Relaxed point defects in RbCuSe (P63/mmc)

Each is one defect in a periodic cell, named by the atoms that it adds and removes. Nearby atoms may have rearranged, and its site needn't be the most stable one. Unless it was free, the lattice is the bulk crystal's, which may come from another functional.

One Se vacancy (Cu18Rb18Se17, charge +2), relaxed in r2SCAN:
53
Lattice="0 0 10.3303 12.5479 0 0 6.274 10.8668 0" pbc="T T T"
Rb 2.099 3.628 0.01
Rb 10.45 3.625 0.011
Rb 6.278 10.855 0.014
Rb 6.278 3.638 0.062
Rb 4.2 7.241 0.061
Rb 8.356 7.235 0.063
Rb 12.55 7.307 0.111
Rb 10.517 10.832 0.115
Rb 14.582 10.835 0.111
Se 2.091 1.219 2.582
Se 6.28 1.225 2.581
Se 10.468 1.219 2.581
Cu 4.178 2.427 2.581
Cu 8.378 2.427 2.581
Cu 12.553 2.422 2.581
Se 4.181 4.834 2.579
Se 8.377 4.833 2.584
Se 12.553 4.828 2.579
Cu 6.279 6.042 2.581
Cu 10.464 6.034 2.581
Cu 14.641 6.035 2.575
Se 6.278 8.463 2.582
Se 10.449 8.453 2.581
Se 14.657 8.453 2.578
Cu 8.361 9.674 2.582
Cu 12.553 9.663 2.577
Cu 16.743 9.675 2.578
Rb 12.55 7.308 5.047
Rb 14.583 10.832 5.046
Rb 6.273 3.637 5.1
Rb 4.199 7.239 5.098
Rb 8.354 7.238 5.101
Rb 10.517 10.833 5.05
Rb 6.278 10.854 5.149
Rb 2.102 3.629 5.152
Rb 10.452 3.626 5.151
Cu 9.838 0.852 7.738
Cu 6.264 1.164 7.746
Se 4.253 2.485 7.749
Se 8.288 2.475 7.742
Cu 8.313 4.849 7.743
Cu 4.242 4.859 7.746
Cu 12.55 5.538 7.741
Se 6.279 6.038 7.746
Se 10.359 6.054 7.744
Se 14.741 6.057 7.747
Cu 6.277 8.398 7.746
Cu 10.492 8.456 7.746
Cu 14.61 8.46 7.744
Se 8.347 9.561 7.748
Se 16.753 9.564 7.742
Se 12.549 9.651 7.746
Cu 2.712 0.851 7.75

One Se vacancy (Cu18Rb18Se17, charge +1, atomic moments summing to 0.4 μB), relaxed in r2SCAN:
53
Lattice="0 0 10.3303 12.5479 0 0 6.274 10.8668 0" pbc="T T T"
Rb 6.28 3.635 0.04
Rb 4.196 7.241 0.041
Rb 8.36 7.236 0.045
Rb 12.55 7.28 0.06
Rb 10.495 10.847 0.069
Rb 14.6 10.845 0.073
Se 2.091 1.217 2.581
Se 6.279 1.223 2.581
Se 10.468 1.217 2.581
Cu 4.173 2.427 2.579
Cu 8.383 2.427 2.582
Cu 12.553 2.422 2.581
Se 4.179 4.833 2.574
Se 8.378 4.832 2.587
Se 12.553 4.828 2.579
Cu 6.278 6.042 2.581
Cu 10.467 6.031 2.581
Cu 14.637 6.03 2.574
Se 6.279 8.466 2.582
Se 10.454 8.453 2.58
Se 14.652 8.453 2.579
Cu 8.361 9.676 2.58
Cu 12.552 9.663 2.577
Cu 16.743 9.676 2.579
Rb 6.272 3.635 5.122
Rb 4.193 7.236 5.116
Rb 8.357 7.24 5.119
Rb 12.551 7.28 5.099
Rb 10.497 10.846 5.091
Rb 14.603 10.846 5.088
Rb 12.552 0.032 5.196
Rb 10.485 3.608 5.2
Rb 14.617 3.608 5.201
Cu 2.514 0.967 7.74
Cu 6.274 1.17 7.744
Se 4.244 2.461 7.748
Se 8.306 2.462 7.744
Cu 4.211 4.854 7.746
Cu 8.344 4.855 7.746
Cu 12.552 5.265 7.746
Se 6.276 6.032 7.746
Se 10.402 6.063 7.745
Se 14.7 6.066 7.747
Cu 6.28 8.409 7.746
Cu 10.474 8.465 7.745
Cu 14.626 8.469 7.742
Se 8.354 9.59 7.747
Se 12.548 9.649 7.745
Se 16.749 9.587 7.744
Cu 10.018 0.955 7.751
Rb 12.551 0.031 10.296
Rb 10.485 3.606 10.293
Rb 14.616 3.608 10.289

One interstitial Se atom (Cu18Rb18Se19, charge -2), loosely relaxed in r2SCAN:
55
Lattice="0 0 10.3303 12.5479 0 0 6.274 10.8668 0" pbc="T T T"
Rb 6.177 3.569 0.015
Rb 10.523 3.585 0.015
Rb 8.366 7.336 0.012
Se 2.152 1.18 0.635
Cu 3.792 2.128 2.387
Cu 8.366 10.107 2.389
Se 6.228 1.21 2.542
Se 10.488 1.227 2.55
Cu 12.841 2.247 2.532
Cu 8.349 2.391 2.533
Se 4.156 4.814 2.536
Se 8.359 4.841 2.544
Se 12.566 4.816 2.544
Cu 6.234 6.065 2.53
Cu 10.476 6.065 2.534
Se 6.301 8.503 2.534
Se 10.433 8.5 2.539
Se 14.643 8.472 2.532
Cu 14.644 6.058 2.565
Cu 12.55 9.665 2.562
Cu 16.737 9.673 2.565
Se 2.051 1.222 3.811
Rb 6.17 3.568 5.047
Rb 8.371 0.035 5.091
Rb 10.545 3.574 5.071
Rb 4.213 7.231 5.09
Rb 12.523 7.224 5.084
Rb 8.363 7.349 5.053
Rb 14.654 3.845 5.28
Rb 18.639 10.743 5.299
Rb 10.607 10.771 5.272
Se 12.607 9.609 7.62
Cu 6.284 1.224 7.69
Cu 10.457 1.24 7.71
Se 4.203 2.413 7.715
Se 8.365 2.414 7.709
Se 12.546 2.41 7.733
Cu 4.22 4.808 7.705
Cu 8.366 4.821 7.701
Cu 12.512 4.8 7.708
Se 6.285 6.019 7.701
Se 10.45 6.018 7.702
Se 14.639 6.077 7.668
Cu 6.316 8.415 7.709
Cu 10.43 8.411 7.692
Cu 14.649 8.432 7.683
Se 8.374 9.629 7.721
Se 16.685 9.616 7.674
Cu 2.13 1.207 8.446
Rb 14.626 4.077 10.227
Rb 10.913 10.595 10.195
Rb 18.425 10.66 10.221
Rb 8.371 0.023 10.297
Rb 4.21 7.235 10.303
Rb 12.532 7.227 10.301

One interstitial Se atom (Cu18Rb18Se19, charge -1, atomic moments summing to 0.7 μB), loosely relaxed in r2SCAN:
55
Lattice="0 0 10.3303 12.5479 0 0 6.274 10.8668 0" pbc="T T T"
Rb 6.216 3.592 0.002
Rb 10.491 3.605 0.008
Rb 8.364 7.298 0.002
Se 2.198 1.148 0.674
Cu 3.866 2.174 2.373
Cu 8.377 10.025 2.371
Cu 8.345 2.411 2.541
Se 4.159 4.801 2.543
Cu 6.239 6.062 2.537
Cu 10.463 6.061 2.543
Se 6.304 8.505 2.545
Se 10.434 8.499 2.547
Se 14.644 8.465 2.528
Se 6.224 1.215 2.554
Se 10.473 1.228 2.562
Cu 12.742 2.299 2.552
Se 8.355 4.845 2.561
Se 12.559 4.818 2.553
Cu 14.647 6.053 2.569
Cu 12.556 9.662 2.573
Cu 16.734 9.67 2.575
Se 2.043 1.23 3.638
Rb 8.369 0.03 5.091
Rb 6.189 3.58 5.078
Rb 10.52 3.591 5.101
Rb 4.208 7.233 5.092
Rb 12.528 7.228 5.085
Rb 8.363 7.334 5.081
Rb 14.653 3.832 5.305
Rb 10.595 10.775 5.289
Rb 18.651 10.751 5.32
Se 12.604 9.611 7.585
Cu 6.293 1.211 7.693
Cu 10.445 1.227 7.714
Se 8.364 2.419 7.706
Cu 4.212 4.821 7.713
Cu 8.365 4.824 7.702
Cu 12.52 4.815 7.715
Se 6.284 6.022 7.697
Se 10.449 6.02 7.697
Se 14.64 6.078 7.655
Cu 6.294 8.417 7.719
Cu 10.445 8.411 7.697
Cu 14.649 8.436 7.668
Se 16.689 9.623 7.66
Se 4.205 2.413 7.757
Se 12.546 2.41 7.784
Se 8.372 9.633 7.76
Cu 2.123 1.19 8.294
Rb 14.62 4.095 10.218
Rb 10.975 10.565 10.185
Rb 18.393 10.655 10.219
Rb 8.375 0.018 10.297
Rb 4.205 7.236 10.302
Rb 12.538 7.226 10.297

Se in place of one Rb atom (Cu18Rb17Se19, charge -1), loosely relaxed in r2SCAN:
54
Lattice="0 0 10.3303 12.5479 0 0 6.274 10.8668 0" pbc="T T T"
Rb 10.536 3.477 0.004
Rb 8.366 7.319 0.009
Se 5.865 9.687 0.16
Cu 16.933 9.714 2.187
Se 6.295 1.227 2.531
Se 14.729 8.486 2.543
Cu 12.611 9.674 2.532
Cu 4.195 2.411 2.613
Cu 8.381 2.442 2.611
Cu 12.549 2.387 2.622
Se 4.187 4.832 2.622
Se 12.564 4.84 2.555
Se 8.387 4.863 2.589
Cu 6.281 6.011 2.579
Cu 10.479 6.061 2.567
Cu 14.635 6.066 2.581
Se 10.503 8.479 2.589
Cu 8.409 9.701 2.621
Se 2.111 1.233 2.702
Se 10.451 1.257 2.728
Se 6.381 8.427 2.668
Rb 8.353 0.008 5.101
Rb 12.56 7.264 5.14
Rb 4.216 0.021 5.165
Rb 6.283 3.627 5.186
Rb 14.638 3.635 5.166
Rb 10.46 3.663 5.17
Rb 4.218 7.296 5.163
Rb 8.372 7.253 5.226
Rb 6.26 10.842 5.169
Se 8.392 9.657 7.635
Se 16.631 9.698 7.58
Cu 2.055 1.181 7.71
Cu 10.461 1.22 7.701
Se 8.357 2.438 7.742
Se 12.539 2.416 7.653
Cu 4.205 4.829 7.727
Cu 12.526 4.812 7.715
Se 14.616 6.013 7.696
Cu 14.614 8.429 7.703
Cu 10.458 8.454 7.727
Se 12.545 9.671 7.743
Cu 6.274 1.212 7.777
Se 4.167 2.414 7.758
Cu 8.319 4.862 7.783
Se 10.445 6.034 7.78
Se 6.25 6.122 7.768
Cu 6.182 8.731 8.237
Rb 4.005 0.002 10.322
Rb 8.542 0.014 10.295
Rb 1.993 3.449 10.327
Rb 6.283 3.622 10.327
Rb 16.563 7.011 10.305
Rb 12.549 7.267 10.315

Se in place of one Rb atom (Cu18Rb17Se19, charge -3), loosely relaxed in r2SCAN:
54
Lattice="0 0 10.3303 12.5479 0 0 6.274 10.8668 0" pbc="T T T"
Rb 1.957 3.324 0.043
Rb 10.575 3.339 0.005
Rb 12.475 7.179 0.008
Rb 4.331 7.461 0.004
Rb 14.936 10.745 0.106
Se 0.722 0.025 0.15
Cu 18.075 10.483 1.919
Cu 8.111 9.813 2.351
Se 6.255 1.124 2.513
Se 4.132 4.804 2.5
Se 8.322 4.79 2.478
Cu 10.389 6.038 2.488
Cu 14.558 5.984 2.526
Se 10.293 8.447 2.498
Cu 12.451 9.519 2.516
Cu 4.211 2.403 2.638
Cu 8.283 2.397 2.564
Se 12.478 4.775 2.553
Cu 6.233 5.952 2.563
Se 14.536 8.357 2.578
Cu 12.575 2.308 2.717
Se 10.394 1.286 2.842
Se 6.215 8.32 2.845
Se 2.173 1.289 3.066
Rb 12.457 7.177 5.124
Rb 14.602 10.734 5.067
Rb 10.542 10.772 5.148
Rb 6.224 3.506 5.182
Rb 10.367 3.672 5.169
Rb 14.652 3.713 5.231
Rb 8.29 7.116 5.172
Rb 4.145 7.165 5.187
Rb 6.233 10.751 5.165
Se 8.415 9.546 7.372
Se 12.499 2.438 7.51
Se 16.615 9.59 7.509
Cu 10.526 1.099 7.696
Cu 12.506 4.825 7.738
Se 6.222 5.878 7.733
Cu 10.457 8.371 7.699
Cu 1.91 1.031 7.78
Cu 6.248 1.123 7.791
Se 4.098 2.273 7.774
Se 8.368 2.279 7.771
Cu 4.175 4.685 7.807
Cu 8.289 4.693 7.798
Se 10.382 5.953 7.827
Cu 14.582 8.337 7.788
Se 12.546 9.572 7.773
Se 14.636 5.95 7.867
Cu 6.129 10.126 8.505
Rb 8.084 7.488 10.164
Rb 6.229 3.537 10.314
Rb 10.345 10.8 10.303

Se in place of one Rb atom (Cu18Rb17Se19, charge -2, atomic moments summing to 0.8 μB), relaxed in r2SCAN:
54
Lattice="0 0 10.3303 12.5479 0 0 6.274 10.8668 0" pbc="T T T"
Rb 1.959 3.342 0.04
Rb 12.477 7.158 0.012
Rb 4.294 7.433 0.001
Se 7.142 10.793 0.05
Rb 14.896 10.74 0.119
Cu 18.229 10.729 1.836
Cu 8.131 9.799 2.326
Se 6.261 1.138 2.544
Se 4.133 4.825 2.54
Se 8.305 4.82 2.491
Cu 6.223 6.004 2.547
Cu 10.393 6.025 2.508
Cu 14.542 5.964 2.545
Se 10.298 8.443 2.523
Cu 12.454 9.505 2.539
Cu 4.223 2.42 2.641
Cu 8.272 2.429 2.555
Se 12.467 4.756 2.569
Se 14.527 8.347 2.589
Cu 12.559 2.279 2.663
Se 10.373 1.287 2.827
Se 6.185 8.398 2.759
Se 2.171 1.29 2.997
Rb 12.458 7.162 5.143
Rb 14.59 10.739 5.086
Rb 6.212 3.524 5.197
Rb 10.352 3.667 5.189
Rb 8.254 7.131 5.152
Rb 16.7 7.205 5.19
Rb 6.225 10.763 5.168
Rb 10.53 10.791 5.154
Rb 14.635 3.678 5.253
Se 8.429 9.53 7.366
Se 12.477 2.417 7.546
Se 16.613 9.619 7.567
Cu 10.472 1.128 7.702
Cu 12.496 4.805 7.749
Se 6.202 5.877 7.73
Cu 10.476 8.352 7.713
Cu 6.228 1.123 7.793
Se 4.076 2.262 7.788
Se 8.332 2.292 7.78
Cu 4.162 4.68 7.809
Cu 8.272 4.707 7.79
Se 10.374 5.946 7.802
Cu 14.589 8.326 7.791
Se 12.552 9.565 7.773
Cu 1.885 0.997 7.887
Se 14.623 5.94 7.857
Cu 6.213 9.941 8.446
Rb 8.133 7.406 10.172
Rb 10.528 3.386 10.322
Rb 6.213 3.553 10.311
Rb 10.459 10.791 10.317

Rb in place of one Se atom (Cu18Rb19Se17, charge +1), loosely relaxed in r2SCAN:
54
Lattice="0 0 10.3303 12.5479 0 0 6.274 10.8668 0" pbc="T T T"
Rb 2.2 3.697 0.043
Rb 6.279 3.653 0.021
Rb 4.19 7.237 0.016
Rb 8.368 7.239 0.02
Rb 12.553 7.262 0.015
Rb 10.347 3.697 0.064
Rb 6.274 10.714 0.104
Rb 14.577 10.837 0.084
Rb 10.504 10.853 0.058
Se 2.095 1.207 2.557
Se 6.275 1.224 2.568
Se 10.46 1.208 2.569
Cu 4.185 2.422 2.564
Cu 8.364 2.421 2.574
Cu 12.552 2.419 2.552
Se 4.198 4.842 2.56
Se 8.356 4.843 2.578
Se 12.551 4.832 2.558
Cu 6.276 6.034 2.569
Cu 10.464 6.042 2.562
Cu 14.637 6.037 2.56
Se 6.279 8.432 2.572
Se 10.464 8.447 2.563
Se 14.64 8.443 2.568
Cu 16.72 9.649 2.573
Cu 8.384 9.652 2.564
Cu 12.549 9.659 2.559
Rb 6.284 10.735 5.042
Rb 2.191 3.686 5.084
Rb 6.271 3.653 5.114
Rb 10.363 3.695 5.085
Rb 4.186 7.235 5.115
Rb 8.368 7.242 5.118
Rb 12.55 7.263 5.105
Rb 10.508 10.847 5.063
Rb 14.591 10.846 5.059
Cu 2.692 0.929 7.706
Cu 6.284 1.186 7.718
Se 4.295 2.518 7.732
Se 8.273 2.52 7.731
Cu 4.195 4.91 7.725
Cu 8.37 4.917 7.729
Cu 12.556 5.248 7.712
Se 6.28 6.058 7.732
Se 10.418 6.108 7.734
Se 14.694 6.109 7.729
Cu 6.297 8.435 7.731
Cu 10.481 8.501 7.72
Cu 14.621 8.503 7.718
Se 8.366 9.607 7.734
Se 16.753 9.58 7.734
Se 12.55 9.675 7.726
Cu 9.799 0.864 7.757
Rb 12.494 2.177 7.764

Rb in place of one Se atom (Cu18Rb19Se17, charge +3), relaxed in r2SCAN:
54
Lattice="0 0 10.3303 12.5479 0 0 6.274 10.8668 0" pbc="T T T"
Rb 6.276 3.637 0.067
Rb 2.221 3.701 0.146
Rb 10.329 3.701 0.146
Rb 4.194 7.244 0.067
Rb 8.359 7.24 0.067
Rb 12.549 7.322 0.136
Rb 10.528 10.826 0.139
Rb 14.569 10.827 0.136
Rb 6.277 10.714 0.151
Se 2.092 1.218 2.584
Se 6.277 1.223 2.581
Se 10.464 1.218 2.582
Cu 4.196 2.422 2.582
Cu 8.357 2.421 2.582
Cu 12.551 2.423 2.584
Se 4.202 4.846 2.581
Se 8.355 4.844 2.582
Se 12.552 4.833 2.584
Cu 6.279 6.044 2.582
Cu 10.456 6.054 2.583
Cu 14.647 6.055 2.582
Se 6.277 8.443 2.582
Se 10.452 8.454 2.583
Se 14.651 8.454 2.582
Cu 8.375 9.66 2.583
Cu 12.551 9.664 2.58
Cu 16.726 9.66 2.582
Rb 2.225 3.703 5.02
Rb 10.328 3.701 5.019
Rb 12.549 7.322 5.03
Rb 6.276 10.712 5.013
Rb 10.529 10.826 5.027
Rb 14.568 10.826 5.027
Rb 6.276 3.636 5.097
Rb 4.193 7.241 5.097
Rb 8.358 7.241 5.097
Cu 2.81 0.792 7.748
Cu 9.746 0.798 7.746
Cu 6.264 1.161 7.748
Rb 12.55 2.381 7.742
Se 4.259 2.495 7.749
Se 8.283 2.486 7.746
Cu 4.251 4.866 7.749
Cu 8.305 4.856 7.747
Cu 12.549 5.64 7.749
Se 6.279 6.045 7.747
Se 10.347 6.054 7.747
Cu 6.274 8.398 7.747
Cu 10.502 8.458 7.747
Cu 14.594 8.457 7.748
Se 8.343 9.549 7.748
Se 16.753 9.552 7.747
Se 12.548 9.654 7.748
Se 14.751 6.054 7.75

Rb in place of one Se atom (Cu18Rb19Se17, charge +2, atomic moments summing to 0.6 μB), loosely relaxed in r2SCAN:
54
Lattice="0 0 10.3303 12.5479 0 0 6.274 10.8668 0" pbc="T T T"
Rb 6.278 3.649 0.035
Rb 4.192 7.239 0.031
Rb 8.366 7.24 0.034
Rb 2.205 3.696 0.067
Rb 10.344 3.697 0.077
Rb 12.552 7.292 0.06
Rb 6.275 10.719 0.106
Rb 10.52 10.84 0.088
Rb 14.572 10.832 0.101
Se 2.095 1.211 2.562
Se 6.276 1.225 2.567
Se 10.46 1.211 2.567
Cu 4.189 2.424 2.566
Cu 8.362 2.424 2.571
Cu 12.552 2.418 2.558
Se 4.196 4.843 2.566
Se 8.358 4.845 2.574
Se 12.552 4.829 2.563
Cu 6.276 6.032 2.57
Cu 10.463 6.045 2.565
Cu 14.639 6.042 2.561
Se 6.28 8.429 2.573
Se 10.459 8.449 2.566
Se 14.645 8.447 2.567
Cu 8.381 9.655 2.567
Cu 12.55 9.662 2.558
Cu 16.724 9.652 2.57
Rb 6.28 10.729 5.034
Rb 10.523 10.838 5.035
Rb 14.577 10.835 5.031
Rb 6.274 3.649 5.101
Rb 2.2 3.691 5.067
Rb 10.355 3.695 5.063
Rb 4.189 7.236 5.103
Rb 8.366 7.242 5.104
Rb 12.55 7.29 5.067
Cu 9.753 0.833 7.735
Cu 2.76 0.85 7.715
Cu 6.278 1.182 7.72
Se 4.273 2.509 7.734
Se 8.279 2.515 7.732
Cu 4.225 4.894 7.728
Cu 8.34 4.9 7.726
Cu 12.551 5.429 7.715
Se 6.281 6.059 7.733
Se 10.382 6.089 7.733
Se 14.724 6.084 7.732
Cu 6.283 8.424 7.73
Cu 10.487 8.487 7.716
Cu 14.614 8.486 7.714
Se 8.35 9.577 7.733
Se 16.754 9.578 7.731
Se 12.55 9.67 7.725
Rb 12.51 2.23 7.76

Cu in place of one Se atom (Cu19Rb18Se17, charge -1), loosely relaxed in r2SCAN:
54
Lattice="0 0 10.3303 12.5479 0 0 6.274 10.8668 0" pbc="T T T"
Rb 12.551 7.239 0.001
Se 4.186 4.839 2.548
Se 2.094 1.218 2.565
Se 6.279 1.216 2.583
Se 10.46 1.219 2.605
Cu 4.185 2.423 2.562
Cu 8.369 2.424 2.605
Cu 12.551 2.421 2.583
Se 8.372 4.839 2.613
Se 12.552 4.834 2.579
Cu 6.278 6.046 2.584
Cu 10.463 6.041 2.588
Cu 14.64 6.041 2.565
Se 6.278 8.467 2.586
Se 10.459 8.465 2.578
Se 14.648 8.465 2.585
Cu 8.363 9.677 2.568
Cu 12.554 9.671 2.584
Cu 16.738 9.678 2.601
Rb 4.161 0.029 5.177
Rb 8.387 0.023 5.211
Rb 12.532 0.047 5.224
Rb 2.136 3.64 5.174
Rb 6.264 3.62 5.176
Rb 10.491 3.563 5.227
Rb 4.184 7.237 5.168
Rb 12.555 7.239 5.159
Rb 8.363 7.251 5.166
Cu 2.096 1.258 7.629
Se 8.304 2.412 7.747
Cu 8.354 4.809 7.732
Cu 12.561 4.857 7.722
Se 6.278 6.039 7.747
Se 10.46 6.001 7.722
Cu 6.275 8.44 7.747
Cu 10.446 8.435 7.747
Cu 14.642 8.437 7.748
Se 12.541 9.616 7.749
Se 16.721 9.632 7.745
Se 8.369 9.66 7.746
Cu 6.276 1.167 7.751
Cu 12.527 2.346 7.751
Se 4.234 2.41 7.751
Cu 4.198 4.808 7.765
Se 14.651 6.007 7.771
Cu 10.454 1.243 7.878
Rb 4.171 0.022 10.297
Rb 8.401 0.028 10.312
Rb 12.555 0.035 10.278
Rb 6.285 3.62 10.321
Rb 10.425 3.632 10.312
Rb 14.603 3.572 10.272
Rb 8.364 7.238 10.329
Rb 4.19 7.251 10.327

One interstitial Cu atom (Cu37Rb36Se36, charge +1), relaxed in r2SCAN:
109
Lattice="-10.4566 -10.8668 0 2.0913 -10.8668 -10.3303 2.0913 -10.8668 10.3303" pbc="T T T"
Cu -8.361 -21.711 -7.765
Cu -8.358 -19.254 -7.751
Cu -4.048 -19.251 -7.755
Se -4.186 -16.887 -7.751
Cu -2.099 -15.691 -7.759
Se -2.092 -13.281 -7.751
Se 2.092 -13.317 -7.75
Cu -0.037 -12.064 -7.755
Se -6.225 -20.49 -7.749
Rb -2.083 -18.109 -5.152
Rb -4.184 -14.483 -5.159
Rb -6.271 -25.356 -5.148
Rb -4.174 -21.736 -5.14
Rb -6.272 -18.106 -5.139
Rb -0.003 -14.486 -5.145
Rb -2.1 -10.868 -5.142
Rb -0.003 -7.238 -5.142
Rb 2.091 -10.869 -4.82
Se -8.357 -12.078 -2.653
Cu -6.269 -27.765 -2.595
Se -4.181 -26.56 -2.587
Cu -4.182 -24.155 -2.567
Se -2.094 -22.941 -2.584
Cu -2.094 -20.523 -2.583
Cu 2.066 -20.512 -2.641
Se -4.174 -19.309 -2.581
Se -0.012 -19.31 -2.587
Cu -8.359 -16.899 -2.57
Cu -4.183 -16.892 -2.591
Cu -0.019 -16.899 -2.583
Se -6.273 -15.692 -2.584
Se -2.097 -15.693 -2.587
Se 2.088 -15.707 -2.579
Cu -6.272 -13.287 -2.601
Cu -2.096 -13.288 -2.566
Se -4.183 -12.074 -2.583
Cu -4.185 -9.656 -2.583
Se -2.101 -8.444 -2.582
Cu -2.11 -6.034 -2.585
Se -0.003 -4.843 -2.587
Se -6.265 -22.944 -2.517
Cu -6.254 -20.512 -2.528
Se -8.366 -19.306 -2.518
Cu 2.089 -13.307 -2.528
Se -0.01 -12.078 -2.518
Cu -0.023 -9.648 -2.527
Rb -4.181 -28.97 -0.03
Rb -6.269 -25.364 0.01
Rb -2.093 -25.351 -0.011
Rb -4.174 -21.733 0.009
Rb -0.008 -21.734 -0.029
Rb -6.259 -18.101 0.007
Rb -2.108 -18.106 -0.016
Rb 2.089 -18.105 -0.027
Rb -8.36 -14.488 -0.022
Rb -4.181 -14.49 -0.008
Rb -0.008 -14.5 0.011
Rb -6.266 -10.869 -0.029
Rb -2.101 -10.87 0.009
Rb 2.091 -10.87 0.029
Rb -4.173 -7.241 -0.02
Rb -0.009 -7.247 -0.002
Rb -2.093 -3.618 -0.025
Se -6.269 -27.753 2.581
Cu -4.171 -26.549 2.58
Se -4.184 -24.147 2.582
Cu -2.092 -22.956 2.581
Cu -6.278 -22.926 2.58
Se -6.269 -20.52 2.579
Se -2.107 -20.545 2.579
Se 2.049 -20.489 2.581
Cu -8.364 -19.331 2.576
Cu -4.191 -19.305 2.58
Cu -0.132 -19.253 2.575
Se -8.342 -16.907 2.579
Se -4.179 -16.902 2.579
Se 0.002 -16.893 2.578
Cu -6.254 -15.694 2.58
Cu -2.103 -15.695 2.572
Cu 2.088 -15.693 2.581
Se -6.269 -13.282 2.582
Se -2.089 -13.285 2.579
Se 2.092 -13.286 2.581
Cu -8.32 -12.07 2.578
Cu -4.176 -12.09 2.581
Cu 0.003 -12.066 2.579
Se -4.165 -9.677 2.58
Se -0.004 -9.653 2.58
Cu -2.08 -8.442 2.58
Se -2.11 -6.031 2.579
Cu 0.009 -4.962 2.579
Rb -0.009 -14.5 5.148
Rb 2.092 -10.868 5.131
Rb -6.27 -25.364 5.153
Rb -4.173 -21.731 5.152
Rb -6.26 -18.102 5.152
Rb -2.105 -18.105 5.174
Rb -4.179 -14.49 5.168
Rb -2.103 -10.87 5.152
Rb -0.008 -7.245 5.162
Cu -6.253 -20.511 7.688
Se -8.366 -19.305 7.679
Se -4.174 -19.308 7.741
Cu -4.181 -16.89 7.742
Se -2.096 -15.692 7.746
Cu -2.098 -13.287 7.729
Cu 2.089 -13.309 7.688
Se -0.01 -12.078 7.676
Rb 2.09 -10.868 9.967

Se in place of one Cu atom (Cu35Rb36Se37, charge +1), loosely relaxed in r2SCAN:
108
Lattice="-10.4566 -10.8668 0 2.0913 -10.8668 -10.3303 2.0913 -10.8668 10.3303" pbc="T T T"
Se -5.934 -20.69 -7.744
Se -8.61 -19.625 -7.747
Cu -4.067 -19.29 -7.746
Se -4.143 -16.875 -7.747
Cu -2.047 -15.706 -7.745
Se -2.107 -13.306 -7.747
Se 2.118 -13.288 -7.748
Cu -0.013 -12.194 -7.748
Rb -6.38 -18.155 -5.279
Rb -8.348 -21.741 -5.182
Rb 0.057 -7.235 -5.236
Rb -6.264 -25.37 -5.147
Rb -4.102 -21.77 -5.124
Rb -2.073 -18.102 -5.146
Rb -4.182 -14.492 -5.146
Rb 0.01 -14.5 -5.14
Rb -2.17 -10.906 -5.092
Cu -6.274 -27.767 -2.561
Cu -4.19 -24.155 -2.584
Se -6.273 -22.925 -2.617
Se -2.091 -22.945 -2.585
Cu -6.267 -20.507 -2.623
Cu -2.092 -20.512 -2.588
Se -8.368 -19.314 -2.601
Se -4.186 -19.308 -2.626
Cu -8.365 -16.9 -2.603
Cu -4.196 -16.904 -2.624
Cu 0.014 -16.895 -2.551
Se -6.278 -15.699 -2.616
Se -2.091 -15.7 -2.586
Se 2.096 -15.685 -2.563
Cu -6.28 -13.288 -2.581
Cu -2.084 -13.293 -2.583
Cu 2.088 -13.263 -2.598
Se -4.183 -12.077 -2.58
Se -0.003 -12.064 -2.599
Cu -4.184 -9.645 -2.577
Cu -0.008 -9.646 -2.622
Se -2.09 -8.44 -2.616
Cu -2.079 -6.028 -2.614
Se 0.004 -4.82 -2.601
Se -4.186 -26.566 -2.549
Cu 2.086 -20.515 -2.543
Se 0.003 -19.307 -2.55
Se -8.365 -12.058 -2.548
Rb -6.277 -25.25 -0.052
Rb -0.081 -21.774 -0.074
Rb -2.091 -25.36 -0.018
Rb -8.371 -21.699 -0.041
Rb -4.198 -21.701 -0.042
Rb -6.275 -18.103 -0.039
Rb -2.107 -18.09 -0.031
Rb -8.354 -14.504 -0.019
Rb -4.177 -14.504 -0.029
Rb -0.003 -14.463 -0.02
Rb -10.439 -10.873 0.018
Rb -6.196 -10.902 -0.041
Rb -2.073 -10.856 -0.031
Rb -4.163 -7.234 -0.018
Rb 0.003 -7.236 -0.034
Rb -2.082 -3.634 -0.023
Rb -4.287 -29.022 0.115
Rb 2.151 -18.101 0.07
Se -6.256 -27.371 2.582
Cu -4.114 -26.462 2.584
Se -4.167 -24.058 2.583
Cu -6.274 -22.898 2.582
Cu -2.078 -22.934 2.582
Se 1.689 -20.715 2.579
Se -6.282 -20.498 2.582
Se -2.142 -20.511 2.582
Cu -8.384 -19.312 2.58
Cu -4.209 -19.301 2.582
Cu -0.144 -19.225 2.581
Se -8.358 -16.908 2.581
Se -4.18 -16.902 2.582
Se -0.021 -16.836 2.582
Cu -6.27 -15.729 2.582
Cu -2.124 -15.671 2.582
Cu 2.058 -15.573 2.582
Se -6.222 -13.333 2.583
Se -2.089 -13.262 2.583
Se 2.073 -13.182 2.582
Cu -8.301 -12.16 2.583
Cu -4.173 -12.089 2.582
Cu -0.028 -12.037 2.582
Se -4.11 -9.672 2.583
Se 0.004 -9.641 2.582
Cu -2.074 -8.431 2.582
Se -2.059 -6.032 2.584
Cu 0.009 -4.829 2.582
Rb -6.279 -25.25 5.218
Rb -8.37 -21.699 5.205
Rb -4.198 -21.701 5.207
Rb -6.276 -18.104 5.204
Rb -2.108 -18.089 5.196
Rb -4.178 -14.504 5.194
Rb -0.002 -14.462 5.185
Rb -2.073 -10.856 5.196
Rb 0.004 -7.236 5.199
Cu -2.083 -13.293 7.749
Cu -6.267 -20.507 7.788
Se -8.367 -19.313 7.767
Se -4.186 -19.307 7.792
Cu -4.196 -16.904 7.79
Se -2.09 -15.699 7.752
Cu 2.09 -13.266 7.765
Se -0.002 -12.065 7.765
